Relaxed structures: I4/mmm Sr4As2O(101) on P42/mnm SnO2(101)

2 cells of Sr4As2O(101) on 3 of SnO2(101), with [010] along [010]; the film is strained by +1.1% and −1.8% in the plane and +0.1% along its normal. The learned potential PET-MAD placed the film on the substrate, for up to three pairs of terminations. DFT then relaxed up to 6 Å on each side of the interface, with the rest of the substrate held and the rest of the film rigid, and the same atoms of each slab alone.

The interface (20 As, 94 O, 42 Sn and 40 Sr atoms), relaxed in r2SCAN+rVV10:
196
Lattice="4.7519 0 0 0 17.195 0 0 0 56" pbc="T T F"
O 0.876 0.989 7.581
O 1.494 3.852 7.58
O 0.876 6.72 7.581
O 1.494 9.583 7.58
O 0.876 12.452 7.581
O 1.494 15.315 7.58
Sn 2.195 2.227 8.454
Sn 0.182 5.092 8.454
Sn 2.195 7.959 8.454
Sn 0.182 10.824 8.454
Sn 2.195 13.69 8.454
Sn 0.182 16.555 8.454
O 3.286 0.513 9.152
O 3.84 3.379 9.154
O 3.286 6.245 9.152
O 3.84 9.11 9.154
O 3.286 11.977 9.152
O 3.84 14.842 9.154
O 1.455 2.027 10.335
O 0.92 4.892 10.336
O 1.455 7.759 10.335
O 0.92 10.623 10.336
O 1.455 13.49 10.335
O 0.92 16.355 10.336
Sn 2.407 0.357 11.061
Sn 4.72 3.222 11.061
Sn 2.407 6.088 11.061
Sn 4.72 8.953 11.061
Sn 2.407 11.82 11.061
Sn 4.72 14.685 11.061
O 3.825 1.568 11.882
O 3.3 4.433 11.88
O 3.825 7.3 11.882
O 3.3 10.165 11.88
O 3.825 13.031 11.882
O 3.3 15.896 11.88
O 1.452 0.232 12.909
O 0.923 3.098 12.909
O 1.452 5.964 12.909
O 0.923 8.829 12.909
O 1.452 11.695 12.909
O 0.923 14.561 12.909
Sn 0 1.436 13.721
Sn 2.376 4.302 13.721
Sn 0 7.168 13.721
Sn 2.376 10.034 13.721
Sn 0 12.899 13.721
Sn 2.376 15.765 13.721
O 3.3 2.64 14.533
O 3.828 5.506 14.533
O 3.3 8.372 14.533
O 3.828 11.238 14.533
O 3.3 14.104 14.533
O 3.828 16.97 14.533
O 0.923 1.306 15.566
O 1.452 4.172 15.566
O 0.923 7.037 15.566
O 1.452 9.903 15.566
O 0.923 12.769 15.566
O 1.452 15.635 15.566
Sn 2.376 2.51 16.378
Sn 0 5.376 16.378
Sn 2.376 8.242 16.378
Sn 0 11.107 16.378
Sn 2.376 13.973 16.378
Sn 0 16.839 16.378
O 3.3 0.848 17.19
O 3.828 3.714 17.19
O 3.3 6.58 17.19
O 3.828 9.446 17.19
O 3.3 12.312 17.19
O 3.828 15.178 17.19
O 1.452 2.38 18.223
O 0.923 5.246 18.223
O 1.452 8.111 18.223
O 0.923 10.977 18.223
O 1.452 13.843 18.223
O 0.923 16.709 18.223
Sn 2.376 0.718 19.035
Sn 0 3.584 19.035
Sn 2.376 6.45 19.035
Sn 0 9.316 19.035
Sn 2.376 12.181 19.035
Sn 0 15.047 19.035
O 3.828 1.922 19.847
O 3.3 4.788 19.847
O 3.828 7.654 19.847
O 3.3 10.52 19.847
O 3.828 13.386 19.847
O 3.3 16.251 19.847
O 1.469 0.582 20.89
O 0.922 3.48 20.892
O 1.473 6.321 20.905
O 0.907 9.179 20.89
O 1.454 12.077 20.892
O 0.903 14.919 20.905
Sn 0.035 1.804 21.65
Sn 2.375 4.664 21.728
Sn 0.007 7.487 21.681
Sn 2.341 10.402 21.65
Sn 0.001 13.262 21.728
Sn 2.369 16.085 21.681
O 3.836 0.128 22.39
O 3.276 2.945 22.43
O 3.292 8.725 22.39
O 3.852 11.542 22.43
O 3.822 5.865 22.551
O 3.306 14.463 22.55
O 0.88 1.661 23.584
O 1.47 4.505 23.635
O 0.847 7.429 23.603
O 1.496 10.259 23.584
O 0.907 13.103 23.635
O 1.529 16.026 23.603
Sn 2.48 8.535 24.197
Sn 4.649 17.132 24.197
Sn 2.511 2.718 24.288
Sn 4.617 11.315 24.287
Sn 4.701 5.692 24.447
Sn 2.428 14.29 24.447
O 3.778 3.994 25.113
O 3.35 12.592 25.113
O 3.255 1.068 25.174
O 3.155 7.01 25.224
O 3.874 9.666 25.173
O 3.974 15.607 25.223
O 0.375 5.914 26.442
O 2.003 14.511 26.442
Sr 2.559 5.225 26.75
Sr 4.57 13.822 26.749
Sr 4.542 8.279 27.185
Sr 2.588 16.877 27.185
As 2.372 2.566 28.546
As 0.007 11.163 28.546
Sr 0.104 4.74 28.852
Sr 2.275 13.337 28.852
As 2.469 6.936 29.445
As 4.661 15.533 29.445
Sr 0.022 1.275 30.354
Sr 2.356 9.872 30.354
Sr 2.409 4.159 31.231
O 0.033 4.391 31.236
Sr 4.721 12.757 31.231
O 2.345 12.988 31.236
Sr 0 6.878 31.978
Sr 2.376 15.476 31.978
As 2.38 1.274 32.863
As 0.004 9.871 32.863
Sr 0.002 3.439 33.495
Sr 2.378 12.037 33.495
As 2.376 5.604 34.129
As 0 14.201 34.129
Sr 0.005 0.002 35.014
Sr 2.381 8.599 35.014
O 0.002 2.747 35.818
Sr 2.378 2.743 35.818
Sr 0.002 11.341 35.818
O 2.378 11.344 35.818
Sr 0 5.486 36.623
Sr 2.376 14.084 36.623
As 0.004 8.479 37.509
As 2.38 17.076 37.509
Sr 0.002 2.047 38.14
Sr 2.378 10.644 38.14
As 2.376 4.211 38.774
As 0 12.809 38.774
Sr 2.381 7.207 39.659
Sr 0.005 15.804 39.659
O 0.002 1.355 40.463
Sr 2.378 1.351 40.463
Sr 0.002 9.948 40.463
O 2.378 9.952 40.463
Sr 0 4.094 41.268
Sr 2.376 12.691 41.268
As 0.004 7.087 42.154
As 2.38 15.684 42.154
Sr 0.002 0.654 42.785
Sr 2.378 9.252 42.785
As 2.376 2.819 43.42
As 0 11.416 43.42
Sr 2.38 5.92 44.344
Sr 0.004 14.518 44.344
Sr 0.004 8.55 45.112
Sr 2.38 17.148 45.112
O 2.379 8.458 45.161
O 0.003 17.056 45.161
Sr 4.751 2.761 45.726
Sr 2.376 11.358 45.726
As 4.747 5.792 46.883
As 2.372 14.389 46.883
As 2.378 1.634 47.667
Sr 2.383 8.241 47.671
As 0.002 10.231 47.667
Sr 0.007 16.838 47.671
Sr 2.367 4.431 48.38
Sr 4.743 13.028 48.38

The strained slab of I4/mmm Sr4As2O(101) alone (20 As, 10 O and 40 Sr atoms), relaxed in r2SCAN+rVV10:
70
Lattice="4.7519 0 0 0 17.195 0 0 0 35.84" pbc="T T F"
Sr 2.378 5.353 6.992
Sr 0 13.95 6.991
O 0.002 6.005 7.143
O 2.376 14.602 7.142
Sr 0.002 8.14 8.279
Sr 2.376 16.737 8.278
As 2.379 2.647 8.866
As 0.001 11.245 8.867
Sr 0.003 4.655 9.252
Sr 2.377 13.253 9.252
As 2.378 6.978 9.982
As 0 15.575 9.982
Sr 0.002 1.429 10.921
Sr 2.378 10.026 10.921
O 0.003 4.234 11.676
Sr 2.379 4.186 11.672
Sr 0.002 12.783 11.672
O 2.378 12.832 11.676
Sr 0.002 6.889 12.469
Sr 2.378 15.487 12.469
As 2.381 1.284 13.354
As 0.005 9.882 13.354
Sr 0.003 3.45 13.986
Sr 2.379 12.047 13.986
As 2.378 5.614 14.62
As 0.002 14.212 14.62
Sr 0.007 0.013 15.505
Sr 2.383 8.61 15.505
O 0.003 2.758 16.309
Sr 2.379 2.754 16.309
Sr 0.003 11.352 16.309
O 2.379 11.355 16.309
Sr 0.002 5.497 17.114
Sr 2.378 14.095 17.114
As 0.005 8.49 18
As 2.381 17.087 18
Sr 0.003 2.058 18.631
Sr 2.379 10.655 18.631
As 2.378 4.222 19.265
As 0.002 12.82 19.265
Sr 2.383 7.218 20.151
Sr 0.007 15.815 20.151
O 0.003 1.365 20.955
Sr 2.379 1.362 20.954
Sr 0.003 9.959 20.954
O 2.379 9.963 20.955
Sr 0.002 4.105 21.759
Sr 2.378 12.702 21.759
As 0.005 7.098 22.645
As 2.381 15.695 22.645
Sr 0.003 0.665 23.277
Sr 2.379 9.263 23.277
As 2.378 2.83 23.911
As 0.002 11.427 23.911
Sr 2.381 5.931 24.835
Sr 0.005 14.529 24.835
Sr 0.005 8.561 25.604
Sr 2.381 17.159 25.604
O 2.381 8.469 25.652
O 0.005 17.067 25.652
Sr 0.001 2.772 26.217
Sr 2.377 11.369 26.217
As 4.749 5.803 27.375
As 2.373 14.4 27.375
As 2.379 1.645 28.158
Sr 2.384 8.252 28.162
As 0.003 10.242 28.158
Sr 0.008 16.849 28.162
Sr 2.368 4.441 28.871
Sr 4.744 13.039 28.871

The interface (20 As, 94 O, 42 Sn and 40 Sr atoms), relaxed in r2SCAN+rVV10:
196
Lattice="4.7519 0 0 0 17.195 0 0 0 56" pbc="T T F"
O 0.876 0.989 7.459
O 1.494 3.852 7.457
O 0.876 6.72 7.459
O 1.494 9.583 7.457
O 0.876 12.452 7.459
O 1.494 15.315 7.457
Sn 2.195 2.227 8.331
Sn 0.182 5.092 8.331
Sn 2.195 7.959 8.331
Sn 0.182 10.824 8.331
Sn 2.195 13.69 8.331
Sn 0.182 16.555 8.331
O 3.286 0.513 9.029
O 3.84 3.379 9.032
O 3.286 6.245 9.029
O 3.84 9.11 9.032
O 3.286 11.977 9.029
O 3.84 14.842 9.032
O 1.455 2.027 10.212
O 0.92 4.892 10.213
O 1.455 7.759 10.212
O 0.92 10.623 10.213
O 1.455 13.49 10.212
O 0.92 16.355 10.213
Sn 2.407 0.357 10.938
Sn 4.72 3.222 10.939
Sn 2.407 6.088 10.938
Sn 4.72 8.953 10.939
Sn 2.407 11.82 10.938
Sn 4.72 14.685 10.939
O 3.825 1.568 11.759
O 3.3 4.433 11.757
O 3.825 7.3 11.759
O 3.3 10.165 11.757
O 3.825 13.031 11.759
O 3.3 15.896 11.757
O 1.452 0.232 12.786
O 0.923 3.098 12.786
O 1.452 5.964 12.786
O 0.923 8.829 12.786
O 1.452 11.695 12.786
O 0.923 14.561 12.786
Sn 0 1.436 13.598
Sn 2.376 4.302 13.598
Sn 0 7.168 13.598
Sn 2.376 10.034 13.598
Sn 0 12.899 13.598
Sn 2.376 15.765 13.598
O 3.3 2.64 14.411
O 3.828 5.506 14.411
O 3.3 8.372 14.411
O 3.828 11.238 14.411
O 3.3 14.104 14.411
O 3.828 16.97 14.411
O 0.923 1.306 15.443
O 1.452 4.172 15.443
O 0.923 7.037 15.443
O 1.452 9.903 15.443
O 0.923 12.769 15.443
O 1.452 15.635 15.443
Sn 2.376 2.51 16.256
Sn 0 5.376 16.256
Sn 2.376 8.242 16.256
Sn 0 11.107 16.256
Sn 2.376 13.973 16.256
Sn 0 16.839 16.256
O 3.3 0.848 17.068
O 3.828 3.714 17.068
O 3.3 6.58 17.068
O 3.828 9.446 17.068
O 3.3 12.312 17.068
O 3.828 15.178 17.068
O 1.452 2.38 18.1
O 0.923 5.246 18.1
O 1.452 8.111 18.1
O 0.923 10.977 18.1
O 1.452 13.843 18.1
O 0.923 16.709 18.1
Sn 2.376 0.718 18.913
Sn 0 3.584 18.913
Sn 2.376 6.45 18.913
Sn 0 9.316 18.913
Sn 2.376 12.181 18.913
Sn 0 15.047 18.913
O 3.828 1.922 19.725
O 3.3 4.788 19.725
O 3.828 7.654 19.725
O 3.3 10.52 19.725
O 3.828 13.386 19.725
O 3.3 16.251 19.725
O 0.94 3.464 20.738
O 1.436 12.062 20.738
O 1.456 0.566 20.769
O 1.456 6.331 20.765
O 0.92 9.162 20.769
O 0.919 14.928 20.765
Sn 0.029 1.798 21.508
Sn 2.346 10.396 21.508
Sn 2.368 4.706 21.587
Sn 0.017 7.474 21.607
Sn 0.007 13.304 21.587
Sn 2.358 16.072 21.606
O 3.278 2.978 22.238
O 3.849 11.575 22.238
O 3.772 0.169 22.292
O 3.355 8.767 22.292
O 3.785 5.892 22.505
O 3.339 14.488 22.502
O 0.797 1.653 23.45
O 1.325 4.448 23.371
O 1.579 10.251 23.449
O 1.053 13.046 23.369
O 0.917 7.419 23.513
O 1.458 16.015 23.511
Sn 2.399 2.77 24.007
Sn 4.729 11.37 24.007
Sn 2.556 8.529 24.1
Sn 4.573 17.126 24.099
Sn 4.679 5.625 24.476
Sn 2.449 14.223 24.476
O 3.155 1.217 25.046
O 3.533 4.005 25.037
O 3.973 9.815 25.046
O 3.593 12.602 25.037
O 3.307 7.076 25.169
O 3.821 15.673 25.168
Sr 4.638 8.306 26.821
Sr 2.5 16.901 26.825
As 0.602 5.37 27.105
As 1.773 13.968 27.103
Sr 2.943 3.297 27.248
Sr 4.185 11.897 27.247
As 0.113 0.928 28.5
As 2.272 9.524 28.5
Sr 2.5 6.483 29.346
Sr 4.635 15.081 29.349
Sr 0.176 3.716 29.849
O 2.558 3.973 29.814
O 4.574 12.571 29.814
Sr 2.204 12.311 29.85
Sr 2.455 1.041 30.765
Sr 4.678 9.636 30.764
As 0.056 6.618 31.663
As 2.325 15.216 31.663
Sr 2.378 4.454 32.232
Sr 0.002 13.051 32.232
As 0 2.289 32.866
As 2.376 10.887 32.866
Sr 2.381 7.891 33.751
Sr 0.005 16.489 33.751
Sr 0.002 5.149 34.555
O 2.378 5.146 34.555
O 0.002 13.743 34.555
Sr 2.378 13.747 34.555
Sr 2.376 2.407 35.36
Sr 0 11.004 35.36
As 0.004 8.011 36.245
As 2.38 16.609 36.245
Sr 2.378 5.846 36.877
Sr 0.002 14.444 36.877
As 0 3.682 37.511
As 2.376 12.279 37.511
Sr 0.005 0.686 38.396
Sr 2.381 9.283 38.396
Sr 0.002 6.542 39.2
O 2.378 6.538 39.2
O 0.002 15.136 39.2
Sr 2.378 15.139 39.2
Sr 2.376 3.799 40.005
Sr 0 12.396 40.005
As 2.38 0.806 40.891
As 0.004 9.404 40.891
Sr 2.378 7.238 41.522
Sr 0.002 15.836 41.522
As 0 5.074 42.156
As 2.376 13.671 42.156
Sr 0.005 2.078 43.041
Sr 2.381 10.676 43.041
Sr 0.002 7.964 43.826
O 2.379 8.053 43.812
Sr 2.378 16.561 43.826
O 0.003 16.651 43.812
Sr 2.378 5.209 44.596
Sr 0.002 13.807 44.596
As 2.379 2.175 45.529
As 0.003 10.772 45.529
Sr 2.376 8.465 46.235
Sr 0 17.063 46.235
As 4.75 6.433 46.629
As 2.374 15.031 46.629
Sr 0.004 3.307 47.276
Sr 2.38 11.904 47.276
O 0.001 1.158 48.345
O 2.377 9.755 48.345
Sr 2.377 0.489 48.545
Sr 0.001 9.087 48.545

The strained slab of I4/mmm Sr4As2O(101) alone (20 As, 10 O and 40 Sr atoms), relaxed in r2SCAN+rVV10:
70
Lattice="4.7519 0 0 0 17.195 0 0 0 35.84" pbc="T T F"
Sr 4.749 8.243 6.993
Sr 2.373 16.841 6.994
Sr 2.377 3.452 7.707
As 0 5.449 7.693
Sr 0.002 12.049 7.708
As 2.377 14.048 7.695
As 4.749 1.008 8.464
As 2.373 9.605 8.463
Sr 2.375 6.577 9.641
Sr 0 15.177 9.642
O 2.377 3.664 10.188
Sr 0.001 3.755 10.234
O 0.001 12.257 10.189
Sr 2.377 12.351 10.235
Sr 2.377 1.125 11.018
Sr 0.001 9.722 11.016
As 0.001 6.646 11.995
As 2.377 15.244 11.995
Sr 2.377 4.441 12.553
Sr 0.001 13.039 12.553
As 4.751 2.277 13.187
As 2.375 10.874 13.187
Sr 2.38 7.879 14.072
Sr 0.004 16.476 14.072
Sr 0.001 5.137 14.876
O 2.377 5.133 14.876
O 0.001 13.731 14.876
Sr 2.377 13.734 14.876
Sr 2.375 2.394 15.681
Sr 4.751 10.992 15.681
As 0.003 7.999 16.567
As 2.379 16.596 16.567
Sr 2.377 5.833 17.198
Sr 0.001 14.431 17.198
As 4.751 3.669 17.832
As 2.375 12.267 17.832
Sr 0.004 0.673 18.718
Sr 2.38 9.271 18.718
Sr 0.001 6.529 19.521
O 2.377 6.526 19.522
O 0.001 15.123 19.522
Sr 2.377 15.127 19.521
Sr 2.375 3.786 20.326
Sr 4.751 12.384 20.326
As 2.379 0.794 21.212
As 0.003 9.391 21.212
Sr 2.377 7.226 21.844
Sr 0.001 15.823 21.844
As 4.751 5.061 22.478
As 2.375 13.659 22.478
Sr 0.004 2.066 23.363
Sr 2.38 10.663 23.363
Sr 0.001 7.952 24.147
O 2.378 8.041 24.134
Sr 2.377 16.549 24.147
O 0.002 16.638 24.134
Sr 2.377 5.197 24.917
Sr 0.001 13.794 24.917
As 2.377 2.162 25.851
As 0.001 10.759 25.851
Sr 2.375 8.453 26.556
Sr 4.751 17.05 26.556
As 4.749 6.421 26.951
As 2.373 15.018 26.951
Sr 0.003 3.294 27.597
Sr 2.379 11.892 27.597
O 4.751 1.145 28.666
O 2.375 9.743 28.666
Sr 2.376 0.477 28.866
Sr 4.751 9.074 28.866
